Relaxed structures from a DFT study of interstitial H in amorphous InGaZnO4 (cooled at 270 K/ps)

They can include metastable forms and reference structures, such as a clean host or a free molecule. Learned potentials proposed many of the starting structures, and made any amorphous part.

A periodic cell (Ga24HIn24O96Zn24, charge +1), relaxed in r2SCAN:
169
Lattice="13.0612 0 0 0 13.0612 0 0 0 13.0612" pbc="T T T"
In 2.154 12.189 0.023
O 2.205 4.249 0.146
Ga 1.287 2.573 0.215
O 9.517 6.013 0.299
O 10.668 13.051 0.363
Ga 6.541 3.919 0.525
In 7.572 7.011 0.54
O 12.568 1.88 0.556
O 10.711 10.093 0.577
O 3.547 10.809 0.627
Ga 11.739 11.574 0.645
O 8.518 8.855 0.882
In 11.447 6.094 1.057
O 5.737 8.38 1.129
O 7.738 12.114 1.237
In 6.916 10.18 1.598
O 5.177 4.057 1.733
O 7.893 3.838 1.788
O 11.791 7.947 1.81
Ga 11.515 1.021 1.885
In 5.701 0.016 1.952
O 1.712 2.674 2.101
In 3.179 4.371 2.143
O 2.181 12.654 2.059
O 11.394 4.419 2.199
In 10.022 9.107 2.361
O 12.099 12.278 2.373
Zn 9.636 3.608 2.525
O 3.406 8.381 2.542
Zn 8.615 0.006 2.626
O 4.365 1.456 2.621
O 9.826 1.562 2.565
O 6.989 6.668 2.63
O 5.388 11.152 2.65
O 1.417 5.388 2.72
O 1.138 10.144 2.698
In 3.376 10.489 2.7
Ga 2.596 1.23 2.787
Ga 5.166 7.588 2.765
Ga 12.942 8.863 2.893
Zn 6.656 4.792 2.988
In 0.088 3.785 3.111
O 8.23 9.997 3.31
O 4.251 6.08 3.418
O 6.959 0.685 3.503
O 12.313 1.821 3.47
In 0.839 12.025 3.542
In 2.295 6.982 3.786
O 11.543 9.756 3.875
Zn 7.748 7.973 3.973
Zn 4.934 2.545 4.14
O 9.625 7.815 4.088
O 0.411 7.724 4.206
O 5.88 8.556 4.191
O 3.314 3.645 4.343
O 1.74 0.858 4.391
Zn 11.111 11.601 4.434
O 9.43 12.502 4.365
O 9.673 3.64 4.643
O 2.92 11.39 4.596
In 9.806 1.496 4.746
O 6.228 4.016 4.7
Ga 13.05 1.51 5.221
In 8.135 10.867 5.205
O 12.665 12.572 5.168
Ga 6.586 0.601 5.301
O 0.076 3.583 5.251
Ga 10.657 8.739 5.297
In 4.622 5.281 5.387
O 4.85 1.156 5.55
Zn 7.956 3.733 5.606
O 2.508 5.928 5.704
O 2.569 8.599 5.778
Zn 0.544 8.743 5.773
O 8 1.69 5.939
Zn 11.219 3.827 5.922
In 3.029 0.257 6.026
Ga 5.7 8.637 6.012
O 10.046 10.364 5.974
In 2.064 3.816 6.077
Ga 3.076 10.318 6.101
O 11.323 1.735 6.205
O 6.849 12.096 6.233
O 11.32 7.374 6.349
O 7.493 9.076 6.342
O 5.387 6.909 6.523
H 12.279 7.332 6.612
O 1.516 1.681 6.728
O 4.768 10.069 6.735
O 12.626 9.922 6.875
Zn 0.027 11.804 6.882
Ga 2.414 7.186 7.05
O 1.986 11.572 7.025
O 4.124 4.109 7.117
O 7.718 4.45 7.371
O 0.64 7.461 7.447
O 10.673 4.61 7.608
Zn 10.271 11.261 7.723
Zn 5.643 11.546 7.697
Zn 5.949 3.877 7.845
Zn 7.953 1.306 7.894
Zn 10.68 6.569 7.987
O 4.043 12.844 7.996
O 1.399 4.145 8.112
Ga 8.049 8.754 8.093
O 11.824 12.385 8.192
In 10.984 1.276 8.326
O 6.232 2.017 8.305
O 9.175 12.931 8.366
O 3.418 6.79 8.515
Zn 5.454 6.795 8.477
O 8.987 7.239 8.464
Ga 1.271 2.144 8.551
Ga 9.076 4.27 8.581
In 0.338 9.187 8.65
O 9.027 10.155 8.719
Ga 4.663 1.33 8.812
O 12.538 2.562 8.791
Zn 12.546 4.483 8.761
O 2.436 9.437 8.95
O 9.287 2.458 8.966
O 6.443 8.396 9.03
In 3.24 4.659 9.095
In 2.413 11.617 9.131
O 3.158 2.441 9.299
O 5.398 5.037 9.422
O 1.367 0.488 9.504
O 11.765 6.044 9.549
O 6.211 11.503 9.534
In 8.242 11.726 9.865
O 0.46 10.953 10.012
Zn 12.674 12.694 10.041
O 8.607 5.027 10.272
In 2.762 7.771 10.307
Zn 8.929 7.029 10.376
O 4.937 0.887 10.593
O 2.115 5.737 10.613
O 0.048 8.434 10.578
O 11.363 0.887 10.679
Zn 2.819 1.132 10.843
Zn 9.379 1.725 10.819
Zn 6.628 4.787 10.834
Ga 6.235 8.697 10.855
Ga 11.965 7.081 11.025
O 3.06 11.947 11.095
O 4.645 7.809 11.243
O 8.004 0.45 11.266
In 5.113 11.85 11.344
O 10.4 7.959 11.382
O 0.384 3.257 11.596
O 7.791 8.033 11.579
Ga 0.735 9.889 11.554
O 9.011 10.907 11.601
Ga 6.367 1.289 11.728
Ga 11.895 2.227 11.889
Ga 1.111 4.985 11.93
O 6.717 3.021 11.976
O 10.231 3 11.967
O 2.196 8.889 12.027
Zn 9.399 4.651 12.082
O 5.864 10.091 12.058
Ga 9.472 9.289 12.309
O 12.692 6.053 12.403
O 2.238 1.151 12.628
O 6.653 5.493 12.618
O 0.27 11.218 12.771
Zn 8.945 12.431 12.806
O 5.571 0.166 12.949
In 4.113 8.983 12.955

A periodic cell (Ga24HIn24O96Zn24, charge +1), relaxed in HSE06:
169
Lattice="13.0612 0 0 0 13.0612 0 0 0 13.0612" pbc="T T T"
In 2.15 12.192 0.019
Ga 1.282 2.575 0.213
O 2.193 4.254 0.152
O 9.518 6.006 0.305
O 10.668 13.032 0.377
Ga 6.539 3.923 0.532
In 7.576 7.014 0.54
O 12.563 1.882 0.557
O 10.706 10.086 0.594
O 3.485 10.779 0.642
Ga 11.743 11.562 0.652
O 8.51 8.854 0.898
In 11.442 6.096 1.05
O 5.712 8.419 1.14
O 7.736 12.087 1.258
O 5.159 4.066 1.715
In 6.92 10.171 1.672
O 7.882 3.84 1.798
O 11.787 7.934 1.826
In 5.69 0.007 1.943
Ga 11.519 1.015 1.885
O 2.16 12.67 2.044
O 1.718 2.679 2.095
In 3.175 4.37 2.139
O 11.404 4.436 2.204
In 10.023 9.088 2.365
O 12.101 12.274 2.377
Zn 9.636 3.608 2.533
Zn 8.609 0.01 2.634
O 4.363 1.447 2.614
O 9.839 1.557 2.582
O 6.974 6.677 2.609
O 3.395 8.38 2.613
O 5.358 11.156 2.629
O 1.427 5.377 2.73
O 1.12 10.149 2.711
In 3.358 10.471 2.703
Ga 2.595 1.232 2.779
Ga 5.154 7.599 2.771
Ga 12.936 8.86 2.902
Zn 6.624 4.8 2.977
In 0.09 3.786 3.103
O 8.248 9.989 3.336
O 4.256 6.079 3.421
O 6.945 0.672 3.489
O 12.338 1.823 3.452
In 0.848 12.032 3.533
In 2.29 6.964 3.794
O 11.53 9.747 3.874
Zn 7.752 7.945 3.97
Zn 4.916 2.539 4.147
O 9.628 7.806 4.091
O 0.424 7.733 4.208
O 5.897 8.553 4.19
O 3.31 3.651 4.347
O 1.752 0.852 4.387
Zn 11.123 11.608 4.405
O 9.436 12.502 4.373
O 9.667 3.627 4.649
O 2.916 11.382 4.59
O 6.217 4.025 4.696
In 9.798 1.492 4.753
Ga 13.056 1.512 5.2
O 0.083 3.579 5.237
In 8.16 10.858 5.222
O 12.68 12.571 5.156
Ga 6.585 0.584 5.284
Ga 10.65 8.739 5.295
In 4.616 5.284 5.383
O 4.848 1.13 5.535
Zn 7.942 3.726 5.603
O 2.507 5.933 5.705
O 2.566 8.61 5.812
Zn 0.554 8.743 5.783
O 7.992 1.677 5.927
Zn 11.217 3.824 5.916
In 3.028 0.259 6.026
Ga 5.71 8.641 6.006
O 10.055 10.36 5.982
In 2.063 3.823 6.069
Ga 3.085 10.324 6.098
O 11.325 1.731 6.188
O 6.86 12.085 6.209
O 11.328 7.398 6.361
O 7.498 9.076 6.352
O 5.382 6.915 6.508
H 12.281 7.359 6.631
O 1.532 1.689 6.712
O 4.777 10.072 6.721
O 12.65 9.925 6.901
Zn 0.036 11.805 6.874
O 2.006 11.579 7.029
O 4.124 4.125 7.108
Ga 2.408 7.184 7.053
O 7.721 4.434 7.375
O 0.639 7.464 7.457
O 10.674 4.613 7.608
Zn 10.276 11.265 7.735
Zn 5.648 11.556 7.68
Zn 7.961 1.31 7.889
Zn 5.946 3.867 7.852
Zn 10.682 6.569 7.987
O 4.044 12.851 7.998
O 1.41 4.143 8.1
Ga 8.051 8.756 8.1
O 11.83 12.404 8.182
In 10.997 1.283 8.312
O 6.228 2.007 8.296
O 9.184 12.938 8.387
Ga 1.285 2.145 8.531
O 3.41 6.785 8.515
Zn 5.445 6.788 8.458
O 8.998 7.254 8.477
Ga 9.078 4.266 8.58
In 0.364 9.186 8.658
O 9.015 10.165 8.719
Ga 4.666 1.328 8.819
O 12.553 2.558 8.767
Zn 12.551 4.483 8.761
O 9.308 2.456 8.953
O 6.445 8.382 9.03
O 2.443 9.436 8.982
In 3.239 4.658 9.085
In 2.414 11.618 9.133
O 3.166 2.448 9.291
O 5.388 5.034 9.42
O 1.384 0.495 9.487
O 6.234 11.564 9.514
O 11.768 6.048 9.557
In 8.253 11.73 9.872
O 0.48 10.965 10.01
Zn 12.689 12.71 10.022
O 8.6 5.023 10.266
In 2.78 7.754 10.312
Zn 8.925 7.031 10.385
O 4.942 0.906 10.601
O 2.118 5.73 10.61
O 0.004 8.469 10.578
O 11.382 0.903 10.68
Zn 2.82 1.136 10.839
Zn 9.405 1.709 10.805
Zn 6.612 4.779 10.841
Ga 6.222 8.665 10.849
Ga 11.96 7.092 11.026
O 3.07 11.957 11.09
O 8.013 0.454 11.278
O 4.643 7.772 11.258
In 5.121 11.872 11.302
O 10.389 7.951 11.407
Ga 0.744 9.893 11.545
O 0.37 3.275 11.613
O 7.777 8.03 11.591
O 9.005 10.898 11.602
Ga 6.378 1.285 11.738
Ga 11.89 2.238 11.899
Ga 1.111 4.996 11.936
O 6.692 3.019 11.992
O 10.227 2.999 11.967
O 2.199 8.879 12.004
O 5.801 10.087 11.976
Zn 9.381 4.644 12.081
Ga 9.468 9.289 12.324
O 12.693 6.071 12.406
O 2.214 1.147 12.616
O 6.677 5.489 12.623
O 0.272 11.211 12.771
Zn 8.937 12.411 12.82
O 5.591 0.142 12.94
In 4.121 9.012 12.918

A periodic cell (Ga24HIn24O96Zn24, charge -1), relaxed in r2SCAN:
169
Lattice="13.0612 0 0 0 13.0612 0 0 0 13.0612" pbc="T T T"
In 2.198 12.234 0.013
O 2.171 4.265 0.118
Ga 1.216 2.606 0.193
O 10.682 0.008 0.398
Ga 6.62 3.535 0.532
In 7.571 7.035 0.524
O 10.768 10.108 0.539
O 12.514 1.924 0.588
O 9.618 6.238 0.555
O 3.475 10.76 0.615
Ga 11.772 11.606 0.653
O 8.496 8.951 0.807
H 6.574 1.924 0.895
O 5.746 8.431 1.11
In 11.584 6.169 1.151
O 7.77 12.203 1.19
O 5.223 4.228 1.565
In 6.927 10.269 1.559
O 8.113 3.931 1.726
In 5.771 0.161 1.845
O 11.897 8.039 1.842
Ga 11.541 1.035 1.938
O 1.723 2.696 2.076
In 3.219 4.405 2.104
O 2.209 12.677 2.055
O 11.488 4.454 2.243
In 10.036 9.094 2.292
O 12.137 12.298 2.379
O 3.413 8.418 2.524
Zn 8.632 0.052 2.619
O 4.366 1.539 2.561
O 9.869 1.584 2.63
O 6.96 6.72 2.589
O 5.392 11.276 2.554
Zn 9.757 3.629 2.679
O 1.478 5.422 2.738
Ga 5.158 7.628 2.744
In 3.407 10.536 2.691
Ga 2.609 1.26 2.778
Zn 6.683 4.833 2.84
O 1.163 10.162 2.79
Ga 12.955 8.909 3.057
In 0.168 3.8 3.152
O 8.224 10.051 3.273
O 4.263 6.113 3.411
O 6.969 0.727 3.497
O 12.362 1.831 3.513
In 0.859 12.053 3.561
In 2.328 7.05 3.854
Zn 7.7 8.041 3.912
O 11.467 9.77 3.876
O 9.556 7.817 3.96
Zn 4.95 2.553 4.12
O 5.854 8.618 4.176
O 3.335 3.654 4.318
O 0.418 7.681 4.271
O 1.761 0.863 4.382
O 9.432 12.519 4.358
Zn 11.104 11.592 4.486
O 6.261 4.035 4.565
O 2.963 11.405 4.608
O 9.723 3.637 4.696
In 9.838 1.48 4.819
In 8.109 10.898 5.181
O 12.674 12.561 5.199
Ga 6.58 0.628 5.282
Ga 13.059 1.507 5.281
O 0.112 3.597 5.281
Ga 10.483 8.736 5.266
In 4.66 5.279 5.35
O 4.838 1.168 5.521
Zn 7.947 3.748 5.54
O 2.543 5.904 5.73
O 2.734 8.5 5.713
O 7.993 1.716 5.925
In 3.034 0.213 6.005
Zn 11.274 3.822 5.98
Ga 5.68 8.653 6.007
O 10.003 10.405 5.963
In 2.108 3.819 6.08
Zn 13.038 8.032 6.072
Ga 3.01 10.246 6.067
O 11.207 7.44 6.25
O 6.828 12.121 6.201
O 11.344 1.737 6.267
O 7.481 9.105 6.346
O 5.459 6.894 6.479
O 1.527 1.677 6.715
O 4.735 10.08 6.72
Zn 13.044 11.681 6.885
Ga 2.514 7.218 7.046
O 12.602 9.813 6.965
O 1.966 11.528 7.006
O 4.179 4.11 7.093
O 7.714 4.494 7.28
O 10.713 4.69 7.593
Zn 5.625 11.545 7.645
O 0.811 7.361 7.693
Zn 10.315 11.246 7.738
Zn 7.973 1.342 7.88
Zn 5.993 3.883 7.86
Zn 10.791 6.7 7.921
O 4.026 12.857 7.964
O 1.425 4.148 8.106
Ga 8.075 8.761 8.1
O 11.843 12.388 8.226
O 6.227 2.007 8.251
O 9.197 12.968 8.32
Zn 5.537 6.741 8.431
In 10.958 1.282 8.502
Ga 1.258 2.172 8.53
Ga 9.09 4.371 8.491
O 3.524 6.783 8.514
O 9.046 7.275 8.479
In 0.391 9.184 8.7
O 9.01 10.199 8.716
Ga 4.654 1.35 8.775
O 12.533 2.617 8.757
Zn 12.556 4.544 8.762
O 9.239 2.537 8.958
O 6.441 8.383 9.002
O 2.497 9.448 8.98
In 3.273 4.669 9.079
In 2.408 11.631 9.097
O 3.17 2.471 9.272
O 5.442 5.025 9.443
O 1.394 0.522 9.474
O 11.788 6.116 9.542
O 6.244 11.572 9.453
In 8.269 11.806 9.845
O 0.513 10.985 10.037
Zn 12.727 12.72 10.079
O 8.612 5.001 10.159
In 2.785 7.737 10.283
Zn 8.95 6.914 10.396
O 4.888 0.882 10.548
O 2.097 5.722 10.581
O 13.024 8.519 10.634
O 11.432 0.911 10.7
Zn 2.824 1.144 10.819
Zn 6.748 4.793 10.821
Ga 6.195 8.569 10.832
Zn 8.813 2.329 10.879
Ga 11.926 7.119 11.044
O 3.035 11.946 11.072
O 7.999 0.491 11.23
In 5.086 11.779 11.202
O 4.627 7.672 11.294
O 10.342 7.979 11.376
O 0.241 3.314 11.644
O 7.69 7.84 11.569
Ga 0.761 9.915 11.581
O 8.995 10.947 11.591
Ga 6.305 1.204 11.733
O 6.869 2.927 11.68
Ga 11.722 2.249 11.95
Ga 1.066 5.006 11.906
O 5.793 10.017 11.934
O 2.198 8.855 11.994
O 10.067 3.064 12.138
Ga 9.536 9.363 12.3
O 12.712 6.132 12.421
O 2.188 1.193 12.592
O 7.129 5.189 12.687
Zn 8.976 12.551 12.732
O 0.306 11.253 12.791
O 5.473 13.058 12.841
In 4.096 8.962 12.942
Zn 9.156 4.515 12.969

A periodic cell (Ga24HIn24O96Zn24, charge -1), relaxed in HSE06:
169
Lattice="13.0612 0 0 0 13.0612 0 0 0 13.0612" pbc="T T T"
In 2.188 12.236 0.008
O 2.16 4.273 0.13
Ga 1.215 2.609 0.192
O 10.684 13.057 0.407
Ga 6.608 3.535 0.535
In 7.576 7.036 0.514
O 12.512 1.927 0.585
O 9.613 6.227 0.558
O 10.769 10.106 0.56
O 3.423 10.742 0.623
Ga 11.778 11.602 0.66
O 8.494 8.95 0.816
H 6.558 1.915 0.883
In 11.572 6.17 1.138
O 5.72 8.47 1.117
O 7.769 12.182 1.208
O 5.203 4.212 1.563
In 6.931 10.262 1.612
O 8.106 3.92 1.726
In 5.757 0.146 1.845
Ga 11.548 1.034 1.936
O 11.887 8.022 1.86
O 2.187 12.688 2.041
O 1.73 2.703 2.073
In 3.213 4.408 2.107
O 11.497 4.471 2.246
In 10.036 9.08 2.296
O 12.142 12.302 2.38
O 5.366 11.27 2.531
Zn 8.626 0.062 2.627
O 4.362 1.517 2.567
O 9.885 1.579 2.648
O 6.944 6.727 2.557
O 3.401 8.422 2.584
Zn 9.762 3.628 2.687
Ga 5.143 7.642 2.744
In 3.388 10.524 2.691
Ga 2.603 1.258 2.771
Zn 6.659 4.84 2.825
O 1.488 5.415 2.756
O 1.144 10.171 2.793
In 0.171 3.805 3.147
Ga 12.95 8.908 3.059
O 8.231 10.043 3.293
O 4.265 6.115 3.41
O 6.955 0.711 3.487
O 12.39 1.836 3.495
In 0.861 12.058 3.552
In 2.326 7.041 3.866
Zn 7.7 8.013 3.901
O 11.455 9.764 3.87
O 9.555 7.814 3.96
Zn 4.935 2.547 4.126
O 5.868 8.605 4.176
O 3.334 3.66 4.325
O 0.435 7.703 4.278
O 1.77 0.851 4.378
O 9.435 12.52 4.367
Zn 11.11 11.594 4.473
O 6.253 4.045 4.558
O 2.962 11.396 4.603
O 9.715 3.624 4.7
In 9.83 1.475 4.826
In 8.127 10.889 5.191
O 12.686 12.555 5.189
Ga 6.577 0.611 5.27
Ga 0.002 1.509 5.264
O 0.12 3.595 5.269
In 4.656 5.281 5.344
Ga 10.48 8.736 5.259
O 4.837 1.145 5.512
Zn 7.932 3.74 5.536
O 2.545 5.908 5.731
O 2.727 8.505 5.738
O 7.986 1.701 5.914
In 3.033 0.212 6.003
Zn 11.272 3.813 5.976
Ga 5.689 8.653 6.003
O 10.011 10.402 5.965
In 2.107 3.827 6.074
Zn 13.043 8.051 6.082
Ga 3.021 10.248 6.063
O 11.346 1.733 6.246
O 11.214 7.46 6.25
O 6.834 12.107 6.18
O 7.486 9.104 6.351
O 5.453 6.896 6.468
O 1.54 1.681 6.698
O 4.744 10.078 6.712
Zn 13.056 11.686 6.884
O 12.617 9.823 6.997
O 1.986 11.53 7.011
O 4.179 4.125 7.084
Ga 2.515 7.215 7.05
O 7.714 4.472 7.283
O 10.71 4.688 7.592
Zn 5.63 11.549 7.637
O 0.82 7.372 7.699
Zn 10.318 11.248 7.746
Zn 7.981 1.349 7.876
Zn 5.986 3.871 7.867
Zn 10.786 6.697 7.911
O 4.028 12.859 7.969
O 1.438 4.142 8.096
Ga 8.075 8.768 8.104
O 6.223 1.996 8.248
O 11.846 12.403 8.22
O 9.204 12.976 8.342
Zn 5.53 6.734 8.417
In 10.966 1.284 8.508
Ga 1.27 2.171 8.51
Ga 9.09 4.365 8.491
O 3.518 6.777 8.517
O 9.057 7.298 8.485
O 12.543 2.611 8.733
In 0.418 9.184 8.709
O 8.996 10.214 8.713
Ga 4.657 1.344 8.787
Zn 12.557 4.541 8.763
O 9.254 2.535 8.959
O 6.445 8.371 9.001
O 2.505 9.448 9.012
In 3.274 4.667 9.071
In 2.413 11.631 9.102
O 3.179 2.475 9.265
O 5.434 5.02 9.442
O 6.26 11.617 9.447
O 1.411 0.527 9.46
O 11.792 6.12 9.543
In 8.277 11.811 9.853
O 0.533 10.994 10.037
O 8.6 5.01 10.144
Zn 12.743 12.732 10.064
In 2.8 7.724 10.288
Zn 8.947 6.921 10.397
O 4.895 0.902 10.563
O 2.105 5.716 10.583
O 12.989 8.55 10.631
O 11.453 0.93 10.696
Zn 2.824 1.15 10.818
Zn 6.745 4.784 10.824
Ga 6.184 8.551 10.823
Zn 8.831 2.311 10.883
Ga 11.924 7.129 11.039
O 3.049 11.957 11.069
O 8.004 0.487 11.244
In 5.095 11.804 11.179
O 4.622 7.661 11.304
O 10.335 7.973 11.401
O 7.668 7.827 11.574
Ga 0.767 9.916 11.574
O 9.006 10.94 11.587
Ga 6.317 1.206 11.749
O 6.878 2.925 11.694
O 0.238 3.332 11.658
Ga 1.07 5.017 11.914
O 5.747 10.018 11.868
Ga 11.727 2.261 11.951
O 2.197 8.846 11.98
O 10.075 3.075 12.132
Ga 9.55 9.369 12.316
O 12.711 6.145 12.42
O 2.17 1.189 12.584
O 7.112 5.192 12.698
Zn 8.972 12.529 12.748
O 0.305 11.25 12.785
O 5.494 13.043 12.839
In 4.104 8.996 12.907
Zn 9.133 4.505 12.978

A periodic cell (Ga24HIn24O96Zn24, charge -1), relaxed in r2SCAN:
169
Lattice="13.0612 0 0 0 13.0612 0 0 0 13.0612" pbc="T T T"
O 2.17 4.309 0.143
Ga 1.286 2.618 0.203
O 10.691 0.036 0.361
O 9.604 6.04 0.354
O 6.778 1.893 0.489
In 7.62 6.875 0.509
O 12.578 1.916 0.555
O 10.792 10.136 0.569
O 3.413 10.721 0.605
Ga 11.79 11.647 0.648
O 8.502 8.869 0.737
Ga 6.734 3.63 0.905
In 11.515 6.131 1.103
O 5.675 8.479 1.095
O 7.812 12.147 1.178
In 6.888 10.264 1.497
In 5.817 0.243 1.729
O 5.225 4.299 1.745
O 11.816 7.995 1.829
Ga 11.545 1.079 1.904
O 2.221 12.685 2.037
O 1.747 2.713 2.086
O 7.977 4.052 2.195
In 3.212 4.437 2.157
O 11.491 4.463 2.253
In 9.987 9.103 2.287
O 12.124 12.334 2.373
O 4.387 1.578 2.539
O 6.927 6.801 2.539
O 5.393 11.339 2.498
Zn 8.628 0.112 2.554
O 9.875 1.641 2.578
O 3.369 8.456 2.59
Zn 9.748 3.719 2.679
Ga 5.111 7.694 2.738
O 1.109 10.156 2.737
In 3.43 10.571 2.674
Ga 2.64 1.261 2.768
O 1.477 5.452 2.764
Ga 12.909 8.897 3.014
Zn 6.572 5.013 3.127
In 0.178 3.825 3.152
O 8.191 10.041 3.223
O 6.979 0.766 3.444
O 12.375 1.856 3.475
O 4.263 6.174 3.479
In 0.867 12.043 3.527
O 11.428 9.768 3.843
In 2.299 7.09 3.891
Zn 7.667 8.088 3.898
O 9.515 7.811 3.952
Zn 4.931 2.592 4.121
O 5.832 8.652 4.182
O 3.311 3.683 4.349
O 0.367 7.696 4.262
O 9.43 12.538 4.296
O 1.767 0.869 4.366
Zn 11.103 11.617 4.395
O 2.929 11.398 4.59
O 9.734 3.659 4.733
In 9.813 1.509 4.753
O 6.199 4.057 4.758
In 8.098 10.927 5.117
Ga 6.57 0.651 5.22
Ga 0.012 1.501 5.229
Ga 10.452 8.739 5.246
O 12.674 12.559 5.155
O 0.104 3.598 5.277
In 4.587 5.318 5.42
O 4.821 1.16 5.475
Zn 7.962 3.755 5.586
O 2.664 8.505 5.742
O 2.48 5.917 5.766
O 7.997 1.709 5.898
O 9.973 10.415 5.917
In 3.028 0.225 6.002
Zn 11.279 3.835 5.965
Ga 5.669 8.672 6.013
In 2.078 3.816 6.103
Zn 12.994 8.034 6.066
Ga 2.984 10.25 6.054
O 6.81 12.135 6.133
O 11.351 1.722 6.193
O 11.161 7.444 6.247
O 7.466 9.135 6.337
O 5.459 6.918 6.5
O 1.516 1.673 6.716
O 4.705 10.089 6.71
Zn 13.045 11.661 6.821
O 12.535 9.816 6.959
O 1.952 11.537 6.994
O 4.139 4.115 7.132
Ga 2.45 7.233 7.082
O 7.743 4.458 7.361
O 10.727 4.66 7.612
Zn 5.612 11.579 7.578
O 0.739 7.363 7.712
Zn 10.323 11.197 7.696
Zn 5.979 3.863 7.834
Zn 7.962 1.295 7.852
Zn 10.764 6.671 7.908
O 4.011 12.862 7.964
O 6.208 1.972 8.141
O 1.399 4.14 8.129
Ga 8.06 8.751 8.072
O 11.85 12.367 8.174
In 11 1.252 8.302
O 9.2 12.925 8.295
Zn 5.523 6.725 8.441
Ga 1.261 2.161 8.543
Ga 9.13 4.291 8.546
O 3.501 6.777 8.512
O 9.007 7.241 8.452
In 0.325 9.2 8.701
O 9.053 10.14 8.715
Ga 4.674 1.341 8.793
O 12.524 2.584 8.768
Zn 12.546 4.527 8.768
O 9.306 2.454 8.899
O 2.437 9.437 8.945
O 6.442 8.364 9.002
In 3.258 4.661 9.093
In 2.383 11.631 9.086
O 3.166 2.461 9.269
O 5.44 5.007 9.443
O 6.272 11.585 9.367
O 1.37 0.52 9.499
O 11.734 6.092 9.555
In 8.279 11.749 9.815
O 0.482 10.993 10.02
Zn 12.683 12.722 10.03
O 8.657 4.964 10.232
Zn 8.88 6.958 10.345
In 2.726 7.743 10.258
O 4.921 0.907 10.564
O 2.067 5.728 10.567
O 12.928 8.56 10.642
O 11.361 0.904 10.672
Zn 2.869 1.134 10.815
Zn 9.346 1.767 10.762
Zn 6.713 4.56 10.796
Ga 6.143 8.477 10.828
Ga 11.881 7.121 11.036
O 3.057 11.927 11.037
H 6.617 2.817 11.052
In 5.131 11.786 11.11
O 8.01 0.451 11.214
O 4.544 7.643 11.276
O 10.276 7.973 11.373
O 0.337 3.295 11.598
O 7.496 7.519 11.562
Ga 0.724 9.938 11.575
O 9.032 10.934 11.571
Ga 6.356 1.291 11.838
O 5.789 9.98 11.846
Ga 11.853 2.246 11.902
Ga 1.071 5.02 11.912
O 10.177 2.994 11.982
O 2.142 8.856 11.965
Zn 9.241 4.606 12.206
Ga 9.62 9.4 12.333
O 12.678 6.112 12.395
O 2.25 1.209 12.594
O 7.195 4.886 12.656
Zn 8.967 12.528 12.738
O 0.306 11.304 12.764
O 5.473 12.921 12.771
In 4.07 8.984 12.877
In 2.238 12.247 13.045
